Relaxed structures from a DFT study of these cases:
- Pt (Fm-3m)
- pseudomorphic Pt on Au(110)

They can include metastable forms and reference structures, such as a clean host or a free molecule. Learned potentials proposed many of the starting structures, and made any amorphous part.

Whole layers (Au11Pt), relaxed in PBEsol with the first 3 atoms held:
12
Lattice="2.8872 0 0 0 4.0832 0 0 0 36.3441" pbc="T T F"
Au 0 0 1.992
Au 1.444 2.042 3.435
Au 0 0 4.879
Au 1.444 2.042 6.322
Au 0 0 7.761
Au 1.444 2.042 9.209
Au 0 0 10.645
Au 1.444 2.042 12.088
Au 0 0 13.545
Au 1.444 2.042 14.906
Au 0 0 16.592
Pt 1.444 2.042 17.584

Whole layers (Au11Pt), relaxed in rev-vdW-DF2 with the first 3 atoms held:
12
Lattice="2.9225 0 0 0 4.133 0 0 0 36.7876" pbc="T T F"
Au 0 0 2.016
Au 1.461 2.067 3.477
Au 0 0 4.938
Au 1.461 2.067 6.402
Au 0 0 7.857
Au 1.461 2.067 9.327
Au 0 0 10.779
Au 1.461 2.067 12.242
Au 0 0 13.719
Au 1.461 2.067 15.093
Au 0 0 16.825
Pt 1.461 2.067 17.798

Whole layers (Au11Pt), relaxed in RPBE with the first 3 atoms held:
12
Lattice="2.9686 0 0 0 4.1982 0 0 0 37.368" pbc="T T F"
Au 0 0 2.048
Au 1.484 2.099 3.532
Au 0 0 5.016
Au 1.484 2.099 6.505
Au 0 0 7.979
Au 1.484 2.099 9.477
Au 0 0 10.944
Au 1.484 2.099 12.438
Au 0 0.001 13.931
Au 1.484 2.1 15.317
Au 0 0.005 17.274
Pt 1.484 2.104 18.041

Whole layers (Au11Pt), relaxed in RPBE with the first 3 atoms held:
12
Lattice="2.9686 0 0 0 4.1982 0 0 0 37.368" pbc="T T F"
Au 0 0 2.048
Au 1.484 2.099 3.532
Au 0 0 5.016
Au 1.489 2.1 6.507
Au 0.01 0.001 7.981
Au 1.5 2.101 9.48
Au 0.02 0.002 10.944
Au 1.509 2.101 12.451
Au 0.028 0.003 13.922
Au 1.514 2.102 15.365
Au 1.516 0.003 17.448
Pt 0.032 2.102 17.886

Whole layers (Au11Pt), relaxed in r2SCAN+rVV10 with the first 3 atoms held:
12
Lattice="2.8996 0 0 0 4.1007 0 0 0 36.5" pbc="T T F"
Au 0 0 2
Au 1.45 2.05 3.45
Au 0 0 4.9
Au 1.45 2.05 6.351
Au 0 0 7.793
Au 1.45 2.05 9.25
Au 0 0 10.688
Au 1.45 2.05 12.14
Au 0 0 13.603
Au 1.45 2.051 14.963
Au 0 0.001 16.689
Pt 1.45 2.051 17.647

Whole layers (Au11Pt2), relaxed in rev-vdW-DF2 with the first 3 atoms held:
13
Lattice="2.9225 0 0 0 4.133 0 0 0 36.7876" pbc="T T F"
Au 0 0 2.016
Au 1.461 2.067 3.477
Au 0 0 4.938
Au 1.461 2.067 6.395
Au 0 0.001 7.869
Au 1.461 2.068 9.317
Au 0 0.003 10.796
Au 1.461 2.07 12.245
Au 2.922 0.005 13.703
Au 1.461 2.072 15.197
Au 0 0.013 16.529
Pt 1.465 2.312 18.416
Pt 0.004 0.261 19.196

Whole layers (Au11Pt2), relaxed in RPBE with the first 3 atoms held:
13
Lattice="2.9686 0 0 0 4.1982 0 0 0 37.368" pbc="T T F"
Au 0 0 2.048
Au 1.484 2.099 3.532
Au 0 0 5.016
Au 1.484 2.099 6.497
Au 0 0 7.995
Au 1.484 2.099 9.463
Au 0 4.197 10.973
Au 1.484 2.097 12.433
Au 0 4.195 13.936
Au 1.484 2.096 15.423
Au 0 0.013 16.823
Pt 1.484 2.783 18.888
Pt 0 0.705 19.516

Whole layers (Au11Pt2), relaxed in r2SCAN+rVV10 with the first 3 atoms held:
13
Lattice="2.8996 0 0 0 4.1007 0 0 0 36.5" pbc="T T F"
Au 0 0 2
Au 1.45 2.05 3.45
Au 0 0 4.9
Au 1.45 2.05 6.346
Au 0 4.099 7.809
Au 1.45 2.048 9.244
Au 0 4.098 10.714
Au 1.45 2.047 12.148
Au 0 4.097 13.6
Au 1.45 2.046 15.076
Au 0 0.007 16.409
Pt 1.45 2.458 18.336
Pt 0 0.429 19.059

Whole layers (Au11Pt2), relaxed in PBEsol with the first 3 atoms held:
13
Lattice="2.8872 0 0 0 4.0832 0 0 0 36.3441" pbc="T T F"
Au 0 0 1.992
Au 1.444 2.042 3.435
Au 0 0 4.879
Au 1.444 2.042 6.316
Au 0.001 0 7.769
Au 1.445 2.042 9.199
Au 0.002 0 10.661
Au 1.446 2.041 12.085
Au 0.003 0 13.538
Au 1.447 2.041 14.993
Au 0.003 0 16.363
Pt 2.886 2.041 18.262
Pt 1.443 0 18.872

Whole layers (Au11Pt2), relaxed in rev-vdW-DF2 with the first 3 atoms held:
13
Lattice="2.9225 0 0 0 4.133 0 0 0 36.7876" pbc="T T F"
Au 0 0 2.016
Au 1.461 2.067 3.477
Au 0 0 4.938
Au 1.463 2.067 6.395
Au 0.003 0 7.867
Au 1.465 2.066 9.314
Au 0.005 0 10.795
Au 1.467 2.066 12.236
Au 0.006 0 13.708
Au 1.468 2.066 15.181
Au 0.007 4.133 16.566
Pt 0.005 2.066 18.489
Pt 1.466 4.132 19.1

Whole layers (Au11Pt2), relaxed in RPBE with the first 3 atoms held:
13
Lattice="2.9686 0 0 0 4.1982 0 0 0 37.368" pbc="T T F"
Au 0 0 2.048
Au 1.484 2.099 3.532
Au 0 0 5.016
Au 1.487 2.099 6.496
Au 0.005 0 7.993
Au 1.492 2.099 9.462
Au 0.011 0 10.972
Au 1.497 2.099 12.429
Au 0.015 0 13.935
Au 1.501 2.099 15.418
Au 0.017 0 16.837
Pt 0.017 2.099 18.805
Pt 1.502 0 19.38

Whole layers (Au11Pt2), relaxed in r2SCAN+rVV10 with the first 3 atoms held:
13
Lattice="2.8996 0 0 0 4.1007 0 0 0 36.5" pbc="T T F"
Au 0 0 2
Au 1.45 2.05 3.45
Au 0 0 4.9
Au 1.45 2.05 6.346
Au 0 0 7.809
Au 1.45 2.05 9.246
Au 0 0 10.714
Au 1.45 2.05 12.152
Au 0 0 13.598
Au 1.45 2.05 15.082
Au 0 0 16.399
Pt 1.45 2.05 18.272
Pt 0 0 19.052

Whole layers (Au11Pt2, net moment 0.5 μB), relaxed in r2SCAN+rVV10 with the first 3 atoms held:
13
Lattice="2.8996 0 0 0 4.1007 0 0 0 36.5" pbc="T T F"
Au 0 0 2
Au 1.45 2.05 3.45
Au 0 0 4.9
Au 1.45 2.05 6.35
Au 0 0 7.804
Au 1.45 2.05 9.249
Au 0 0 10.708
Au 1.45 2.05 12.146
Au 0 0 13.618
Au 1.45 2.05 15.016
Au 0 0 16.558
Pt 1.45 2.05 17.818
Pt 1.45 0 19.305

Whole layers (Au11Pt2, net moment 0.3 μB), relaxed in r2SCAN+rVV10 with the first 3 atoms held:
13
Lattice="2.8996 0 0 0 4.1007 0 0 0 36.5" pbc="T T F"
Au 0 0 2
Au 1.45 2.05 3.45
Au 0 0 4.9
Au 1.45 2.05 6.347
Au 0 0 7.801
Au 1.45 2.05 9.244
Au 0 0 10.698
Au 1.45 2.05 12.145
Au 0 0 13.577
Au 1.45 2.05 15.077
Au 0 0 16.422
Pt 0 2.05 18.091
Pt 0 0 19.504

Whole layers (Au11Pt2), relaxed in r2SCAN+rVV10 with the first 3 atoms held:
13
Lattice="2.8996 0 0 0 4.1007 0 0 0 36.5" pbc="T T F"
Au 0 0 2
Au 1.45 2.05 3.45
Au 0 0 4.9
Au 1.449 2.051 6.345
Au 2.899 0.001 7.806
Au 1.448 2.051 9.242
Au 2.898 0.001 10.713
Au 1.447 2.052 12.141
Au 2.897 0.002 13.604
Au 1.446 2.052 15.062
Au 2.894 0.002 16.439
Pt 2.879 2.053 18.358
Pt 1.43 0.002 18.958

Whole layers (Au11Pt3), relaxed in PBEsol with the first 3 atoms held:
14
Lattice="2.8872 0 0 0 4.0832 0 0 0 36.3441" pbc="T T F"
Au 0 0 1.992
Au 1.444 2.042 3.435
Au 0 0 4.879
Au 1.445 2.042 6.32
Au 0.002 0 7.765
Au 1.447 2.042 9.208
Au 0.004 0.001 10.651
Au 1.448 2.042 12.094
Au 0.006 0.001 13.541
Au 1.443 2.042 14.952
Au 2.858 0.001 16.463
Pt 1.413 2.043 17.71
Pt 1.661 0.001 19.446
Pt 0.196 2.043 20.139

Whole layers (Au11Pt3), relaxed in rev-vdW-DF2 with the first 3 atoms held:
14
Lattice="2.9225 0 0 0 4.133 0 0 0 36.7876" pbc="T T F"
Au 0 0 2.016
Au 1.461 2.067 3.477
Au 0 0 4.938
Au 1.463 2.067 6.4
Au 0.003 0 7.861
Au 1.466 2.067 9.322
Au 0.006 0.001 10.783
Au 1.468 2.067 12.244
Au 0.009 0.001 13.708
Au 1.463 2.067 15.135
Au 2.891 0.001 16.667
Pt 1.425 2.067 17.919
Pt 1.652 0.001 19.675
Pt 0.171 2.068 20.366

Whole layers (Au11Pt3), relaxed in RPBE with the first 3 atoms held:
14
Lattice="2.9686 0 0 0 4.1982 0 0 0 37.368" pbc="T T F"
Au 0 0 2.048
Au 1.484 2.099 3.532
Au 0 0 5.016
Au 1.483 2.099 6.503
Au 2.966 0 7.984
Au 1.48 2.099 9.472
Au 2.963 0 10.951
Au 1.477 2.099 12.441
Au 2.96 0 13.922
Au 1.474 2.099 15.375
Au 2.96 0 16.935
Pt 1.475 2.099 18.19
Pt 1.476 0 19.981
Pt 2.96 2.099 20.625

Whole layers (Au11Pt3), relaxed in r2SCAN+rVV10 with the first 3 atoms held:
14
Lattice="2.8996 0 0 0 4.1007 0 0 0 36.5" pbc="T T F"
Au 0 0 2
Au 1.45 2.05 3.45
Au 0 0 4.9
Au 1.45 2.05 6.35
Au 0 0 7.801
Au 1.45 2.051 9.251
Au 2.899 0.001 10.699
Au 1.448 2.051 12.151
Au 2.897 0.001 13.6
Au 1.438 2.051 15.02
Au 2.85 0.001 16.534
Pt 1.393 2.052 17.785
Pt 1.614 0.002 19.537
Pt 0.146 2.052 20.217

Whole layers (Au11Pt3), relaxed in r2SCAN+rVV10 with the first 3 atoms held:
14
Lattice="2.8996 0 0 0 4.1007 0 0 0 36.5" pbc="T T F"
Au 0 0 2
Au 1.45 2.05 3.45
Au 0 0 4.9
Au 1.45 2.05 6.348
Au 0 4.099 7.801
Au 1.45 2.048 9.25
Au 0 4.098 10.697
Au 1.45 2.047 12.159
Au 0 4.097 13.579
Au 1.45 2.046 15.076
Au 0 4.096 16.417
Pt 1.45 2.046 17.99
Pt 0 4.097 19.121
Pt 0 2.046 20.63

Whole layers (Au11Pt3), relaxed in r2SCAN+rVV10 with the first 3 atoms held:
14
Lattice="2.8996 0 0 0 4.1007 0 0 0 36.5" pbc="T T F"
Au 0 0 2
Au 1.45 2.05 3.45
Au 0 0 4.9
Au 1.45 2.05 6.351
Au 0 4.1 7.801
Au 1.45 2.049 9.252
Au 0 4.099 10.7
Au 1.45 2.049 12.152
Au 0 4.099 13.601
Au 1.45 2.049 15.022
Au 0 4.099 16.536
Pt 1.45 2.049 17.788
Pt 1.45 4.099 19.549
Pt 0 2.049 20.213

Whole layers (Au11Pt3), relaxed in r2SCAN+rVV10 with the first 3 atoms held:
14
Lattice="2.8996 0 0 0 4.1007 0 0 0 36.5" pbc="T T F"
Au 0 0 2
Au 1.45 2.05 3.45
Au 0 0 4.9
Au 1.45 2.051 6.349
Au 0 0.001 7.795
Au 1.45 2.052 9.247
Au 0 0.003 10.691
Au 1.45 2.054 12.142
Au 0 0.004 13.59
Au 1.45 2.055 15.005
Au 0 0.005 16.509
Pt 1.45 2.055 17.76
Pt 1.45 0.005 19.295
Pt 1.45 2.055 20.757

Whole layers (Au11Pt3, net moment 0.7 μB), relaxed in r2SCAN+rVV10 with the first 3 atoms held:
14
Lattice="2.8996 0 0 0 4.1007 0 0 0 36.5" pbc="T T F"
Au 0 0 2
Au 1.45 2.05 3.45
Au 0 0 4.9
Au 1.45 2.05 6.347
Au 0 0 7.802
Au 1.45 2.05 9.247
Au 0 0 10.697
Au 1.45 2.05 12.157
Au 0 0 13.571
Au 1.45 2.051 15.104
Au 0 0 16.402
Pt 0 2.051 18.071
Pt 1.45 0.002 19.493
Pt 0 2.053 20.597

Whole layers (Au11Pt3), relaxed in r2SCAN+rVV10 with the first 3 atoms held:
14
Lattice="2.8996 0 0 0 4.1007 0 0 0 36.5" pbc="T T F"
Au 0 0 2
Au 1.45 2.05 3.45
Au 0 0 4.9
Au 1.45 2.049 6.348
Au 0 4.099 7.808
Au 1.45 2.047 9.252
Au 0 4.097 10.711
Au 1.45 2.046 12.161
Au 0 4.096 13.598
Au 1.45 2.045 15.098
Au 0 4.095 16.437
Pt 0 2.045 18.235
Pt 1.45 4.095 19.14
Pt 1.45 2.045 20.703

Whole layers (Au11Pt3), relaxed in r2SCAN+rVV10 with the first 3 atoms held:
14
Lattice="2.8996 0 0 0 4.1007 0 0 0 36.5" pbc="T T F"
Au 0 0 2
Au 1.45 2.05 3.45
Au 0 0 4.9
Au 1.45 2.05 6.348
Au 0 4.1 7.801
Au 1.45 2.049 9.25
Au 0 4.099 10.695
Au 1.45 2.049 12.161
Au 0 4.099 13.566
Au 1.45 2.049 15.12
Au 0 4.099 16.392
Pt 0 2.049 18.027
Pt 0 4.099 19.771
Pt 1.45 2.049 20.408

Whole layers (Au11Pt3), relaxed in r2SCAN+rVV10 with the first 3 atoms held:
14
Lattice="2.8996 0 0 0 4.1007 0 0 0 36.5" pbc="T T F"
Au 0 0 2
Au 1.45 2.05 3.45
Au 0 0 4.9
Au 1.45 2.05 6.346
Au 0 4.1 7.799
Au 1.45 2.049 9.247
Au 0 4.099 10.693
Au 1.45 2.048 12.156
Au 0 4.098 13.568
Au 1.45 2.048 15.095
Au 0 4.098 16.402
Pt 0 2.048 18.078
Pt 0 4.098 19.562
Pt 0 2.048 21.019

Whole layers (Au11Pt), relaxed in r2SCAN+rVV10 with the first 3 atoms held:
12
Lattice="2.8996 0 0 0 4.1007 0 0 0 36.5" pbc="T T F"
Au 0 0 2
Au 1.45 2.05 3.45
Au 0 0 4.9
Au 1.45 2.05 6.348
Au 0 0 7.804
Au 1.45 2.05 9.25
Au 0 0 10.706
Au 1.45 2.05 12.145
Au 0 0 13.607
Au 1.45 2.05 15.008
Pt 0 0 16.498
Au 1.45 2.05 17.753

Whole layers (Au11Pt), relaxed in PBEsol with the first 3 atoms held:
12
Lattice="2.8872 0 0 0 4.0832 0 0 0 36.3441" pbc="T T F"
Au 0 0 1.992
Au 1.444 2.042 3.435
Au 0 0 4.879
Au 1.444 2.042 6.318
Au 0 0 7.767
Au 1.444 2.042 9.206
Au 0 0 10.656
Au 1.444 2.042 12.088
Au 0 0 13.543
Au 1.444 2.042 14.939
Pt 0 0 16.422
Au 1.444 2.042 17.67

Whole layers (Au11Pt), relaxed in rev-vdW-DF2 with the first 3 atoms held:
12
Lattice="2.9225 0 0 0 4.133 0 0 0 36.7876" pbc="T T F"
Au 0 0 2.016
Au 1.461 2.067 3.477
Au 0 0 4.938
Au 1.461 2.067 6.398
Au 0 0 7.867
Au 1.461 2.067 9.325
Au 0 0 10.793
Au 1.461 2.067 12.245
Au 0 0 13.718
Au 1.461 2.067 15.132
Pt 0 0 16.625
Au 1.461 2.067 17.898

Whole layers (Au11Pt), relaxed in RPBE with the first 3 atoms held:
12
Lattice="2.9686 0 0 0 4.1982 0 0 0 37.368" pbc="T T F"
Au 0 0 2.048
Au 1.484 2.099 3.532
Au 0 0 5.016
Au 1.484 2.099 6.499
Au 0 0 7.989
Au 1.484 2.099 9.471
Au 0 0 10.962
Au 1.484 2.099 12.436
Au 0 0 13.933
Au 1.484 2.099 15.363
Pt 0 0 16.881
Au 1.484 2.099 18.156
